Relaxed point defects in Zr3Co4Si4 (Immm)

Each is one defect in a periodic cell, named by the atoms that it adds and removes. Nearby atoms may have rearranged, and its site needn't be the most stable one. Unless it was free, the lattice is the bulk crystal's, which may come from another functional.

One Zr vacancy (Co36Si36Zr26, net moment 12.8 μB), relaxed in r2SCAN:
98
Lattice="10.5473 0 0 -5.2737 -5.8264 11.6365 0 -23.3056 23.273" pbc="T T T"
Zr 3.428 0 0
Zr 7.119 0 0
Zr 0 -1.983 3.461
Zr 3.517 -1.916 3.477
Zr 7.03 -1.916 3.477
Si 1.777 -3.894 4.491
Si 5.274 -3.856 4.538
Si 8.77 -3.894 4.491
Co 0 -3.894 5.811
Co 3.516 -3.875 5.883
Co 7.031 -3.875 5.883
Si 0 -5.826 7.09
Si 3.527 -5.826 7.1
Si 7.02 -5.826 7.1
Zr 5.274 -7.809 8.175
Zr 1.756 -7.743 8.159
Zr 8.791 -7.743 8.159
Co 0 -5.826 9.388
Co 3.444 -5.826 9.36
Co 7.104 -5.826 9.36
Si 3.591 -7.788 10.437
Si 6.956 -7.788 10.437
Si 0 -7.745 10.451
Zr 5.274 -9.809 11.636
Zr -1.736 -9.684 11.636
Zr 1.736 -9.684 11.636
Si 0 -11.653 12.82
Si -3.591 -7.788 12.836
Si 3.591 -7.788 12.836
Si 0 -7.745 12.822
Si 3.48 -11.653 12.851
Si 7.067 -11.653 12.851
Co 0 -13.6 13.875
Co 3.157 -13.592 13.881
Co 7.391 -13.592 13.881
Co -3.157 -9.713 13.881
Co 0 -9.706 13.875
Co 3.157 -9.713 13.881
Zr 5.274 -11.653 15.025
Zr -1.732 -11.653 15.13
Zr 1.732 -11.653 15.13
Si 3.496 -13.586 16.128
Si 7.051 -13.586 16.128
Si 0 -13.624 16.174
Co 3.516 -15.528 17.39
Co 7.031 -15.528 17.39
Co 5.274 -13.585 17.447
Co -3.51 -11.653 17.386
Co 0 -11.653 17.408
Co 3.51 -11.653 17.386
Co 1.763 -17.479 17.524
Co 5.274 -17.479 17.502
Co 8.784 -17.479 17.524
Co 0 -15.547 17.462
Co -1.758 -13.604 17.52
Co 1.758 -13.604 17.52
Si 5.274 -15.508 18.735
Si -1.777 -15.546 18.782
Si 1.777 -15.546 18.782
Zr 3.541 -17.479 19.78
Zr 7.006 -17.479 19.78
Zr 0 -17.479 19.885
Co 2.117 -19.419 21.029
Co 5.274 -19.426 21.034
Co 8.43 -19.419 21.029
Co -2.117 -15.54 21.029
Co 2.117 -15.54 21.029
Co 5.274 -15.532 21.034
Si 5.274 -21.387 22.087
Si 1.683 -21.344 22.074
Si 8.865 -21.344 22.074
Si -1.794 -17.479 22.059
Si 1.794 -17.479 22.059
Si 5.274 -17.479 22.09
Zr 3.537 -19.448 23.273
Zr 7.01 -19.448 23.273
Zr 0 -19.323 23.273
Si 5.274 -21.387 24.459
Si -1.683 -21.344 24.472
Si 1.683 -21.344 24.472
Co -1.83 -23.306 25.55
Co 1.83 -23.306 25.55
Co 5.274 -23.306 25.522
Zr 0 -21.323 26.734
Zr -3.517 -21.389 26.75
Zr 3.517 -21.389 26.75
Si -1.746 -23.306 27.81
Si 1.746 -23.306 27.81
Si 5.274 -23.306 27.82
Co -1.758 -25.257 29.026
Co 1.758 -25.257 29.026
Co 5.274 -25.238 29.099
Si 0 -25.276 30.371
Si -3.496 -25.238 30.418
Si 3.496 -25.238 30.418
Zr -1.756 -27.216 31.432
Zr 1.756 -27.216 31.432
Zr 5.274 -27.149 31.448

One Co vacancy (Co35Si36Zr27, net moment 11 μB), relaxed in r2SCAN:
98
Lattice="10.5473 0 0 -5.2737 -5.8264 11.6365 0 -23.3056 23.273" pbc="T T T"
Zr 7.032 -1.967 3.471
Zr -0.024 -1.947 3.468
Zr 3.54 -1.947 3.468
Si 1.758 -3.876 4.532
Si 5.269 -3.896 4.511
Si 8.794 -3.896 4.511
Co -0.002 -3.88 5.864
Co 3.518 -3.88 5.864
Co 7.032 -3.885 5.861
Si 0.017 -5.826 7.114
Si 3.498 -5.826 7.114
Si 7.032 -5.826 7.101
Zr 1.758 -7.808 8.188
Zr 5.276 -7.746 8.165
Zr 8.787 -7.746 8.165
Co -0.035 -5.826 9.39
Co 3.551 -5.826 9.39
Co 7.032 -5.826 9.395
Si -0.031 -7.79 10.437
Si 3.547 -7.79 10.437
Si 7.032 -7.757 10.491
Zr 1.758 -9.733 11.481
Zr 1.758 -5.826 11.544
Zr -1.768 -9.69 11.707
Zr 5.283 -9.69 11.707
Si 0.009 -11.653 12.805
Si 3.507 -11.653 12.805
Si 0.014 -7.752 12.832
Si 3.502 -7.752 12.832
Si 7.032 -11.653 12.855
Si -3.516 -7.67 12.888
Co 0.209 -13.6 13.864
Co 3.307 -13.6 13.864
Co 7.032 -13.627 13.901
Co -3.516 -9.678 13.901
Co 0.209 -9.705 13.864
Co 3.307 -9.705 13.864
Zr -1.758 -11.653 15.092
Zr 1.758 -11.653 15.1
Zr 5.274 -11.653 15.092
Si -0.004 -13.583 16.148
Si 3.52 -13.583 16.148
Si 7.032 -13.604 16.168
Co 0.005 -15.537 17.383
Co 3.51 -15.537 17.383
Co 7.032 -15.545 17.434
Co -3.516 -11.653 17.4
Co -0.007 -11.653 17.407
Co 3.523 -11.653 17.407
Co 1.758 -17.479 17.499
Co 5.26 -17.479 17.492
Co 8.803 -17.479 17.492
Co -1.756 -13.6 17.501
Co 1.758 -13.594 17.498
Co 5.271 -13.6 17.501
Si 1.758 -15.523 18.745
Si -1.742 -15.539 18.772
Si 5.257 -15.539 18.772
Zr 0.014 -17.479 19.777
Zr 3.502 -17.479 19.777
Zr 7.032 -17.479 19.829
Co -1.37 -19.421 21.024
Co 1.758 -19.423 21.042
Co 4.886 -19.421 21.024
Co -1.37 -15.538 21.024
Co 1.758 -15.536 21.042
Co 4.886 -15.538 21.024
Si -1.715 -17.479 22.038
Si 5.231 -17.479 22.038
Si 1.758 -21.375 22.128
Si 5.243 -21.342 22.074
Si 8.82 -21.342 22.074
Si 1.758 -17.479 22.117
Zr 7.032 -19.399 23.117
Zr 0.01 -19.442 23.344
Zr 3.506 -19.442 23.344
Zr -0.016 -23.306 23.355
Zr 3.532 -23.306 23.355
Si 1.758 -21.462 24.525
Si -1.772 -21.38 24.468
Si 5.288 -21.38 24.468
Co 5.608 -23.306 25.509
Co 8.455 -23.306 25.509
Zr -0.024 -21.358 26.741
Zr 3.54 -21.358 26.741
Zr -3.516 -21.339 26.744
Si -1.766 -23.306 27.759
Si 1.758 -23.306 27.813
Si 5.282 -23.306 27.759
Co -1.763 -25.248 29.019
Co 5.279 -25.248 29.019
Co 1.758 -25.24 29.071
Si -3.516 -25.262 30.381
Si -0.016 -25.246 30.408
Si 3.532 -25.246 30.408
Zr -1.76 -27.212 31.438
Zr 5.276 -27.212 31.438
Zr 1.758 -27.15 31.461

One Si vacancy (Co36Si35Zr27, net moment 10.9 μB), relaxed in r2SCAN:
98
Lattice="10.5473 0 0 -5.2737 -5.8264 11.6365 0 -23.3056 23.273" pbc="T T T"
Zr 0 -1.939 3.477
Zr 3.52 -1.944 3.459
Zr 7.028 -1.944 3.459
Si 1.763 -3.89 4.507
Si 8.785 -3.89 4.507
Si 5.274 -3.891 4.552
Co 5.274 -5.826 5.823
Co 0 -3.878 5.871
Co 3.502 -3.888 5.881
Co 7.045 -3.888 5.881
Si 0 -5.826 7.116
Si 3.497 -5.826 7.154
Si 7.051 -5.826 7.154
Zr 1.745 -7.798 8.177
Zr 5.274 -7.762 8.206
Zr 8.802 -7.798 8.177
Co -3.127 -5.826 9.396
Co 0 -5.826 9.432
Co 3.127 -5.826 9.396
Si 3.491 -7.77 10.405
Si 7.057 -7.77 10.405
Si 0 -7.813 10.478
Zr 5.274 -5.826 11.45
Zr 5.274 -9.711 11.457
Zr -1.781 -9.689 11.721
Zr 1.781 -9.689 11.721
Si 0 -11.653 12.716
Si 3.54 -11.653 12.8
Si 7.008 -11.653 12.8
Si -3.555 -7.766 12.809
Si 3.555 -7.766 12.809
Si 0 -7.767 12.853
Co 0 -13.585 13.911
Co 3.768 -13.589 13.864
Co 6.779 -13.589 13.864
Co -3.768 -9.716 13.864
Co 0 -9.721 13.911
Co 3.768 -9.716 13.864
Zr -1.736 -11.653 15.065
Zr 1.736 -11.653 15.065
Zr 5.274 -11.653 15.095
Si 3.511 -13.589 16.143
Si 7.036 -13.589 16.143
Si 0 -13.588 16.188
Co 0 -15.535 17.44
Co 3.513 -15.536 17.393
Co 7.035 -15.536 17.393
Co -3.521 -11.653 17.397
Co 3.521 -11.653 17.397
Co 1.756 -17.479 17.522
Co 5.274 -17.479 17.468
Co 8.791 -17.479 17.522
Co -1.772 -13.591 17.517
Co 1.772 -13.591 17.517
Co 5.274 -13.601 17.508
Si 5.274 -15.556 18.735
Si -1.758 -15.532 18.786
Si 1.758 -15.532 18.786
Zr 3.498 -17.479 19.757
Zr 7.05 -17.479 19.757
Zr 0 -17.479 19.858
Co 2.135 -19.413 21.038
Co 8.413 -19.413 21.038
Co -2.135 -15.546 21.038
Co 2.135 -15.546 21.038
Co 5.274 -19.281 21.072
Co 5.274 -15.677 21.072
Si 1.783 -21.362 22.042
Si 8.764 -21.362 22.042
Si -1.804 -17.479 22.044
Si 1.804 -17.479 22.044
Si 5.274 -21.319 22.114
Zr 0 -19.421 23.094
Zr 3.513 -23.306 23.337
Zr 7.034 -23.306 23.337
Zr -3.493 -19.443 23.357
Zr 3.493 -19.443 23.357
Si -1.719 -21.366 24.446
Si 1.719 -21.366 24.446
Si 5.274 -21.365 24.49
Co -1.509 -23.306 25.511
Co 1.509 -23.306 25.511
Co 5.274 -23.306 25.547
Zr -3.52 -21.362 26.732
Zr 0 -21.367 26.75
Zr 3.52 -21.362 26.732
Si -1.779 -23.306 27.784
Si 1.779 -23.306 27.784
Si 5.274 -23.306 27.811
Co -1.761 -25.249 29.03
Co 1.761 -25.249 29.03
Co 5.274 -25.25 29.077
Si -3.516 -25.253 30.422
Si 3.516 -25.253 30.422
Si 0 -25.229 30.371
Zr -1.745 -27.161 31.45
Zr 1.745 -27.161 31.45
Zr 5.274 -27.196 31.479
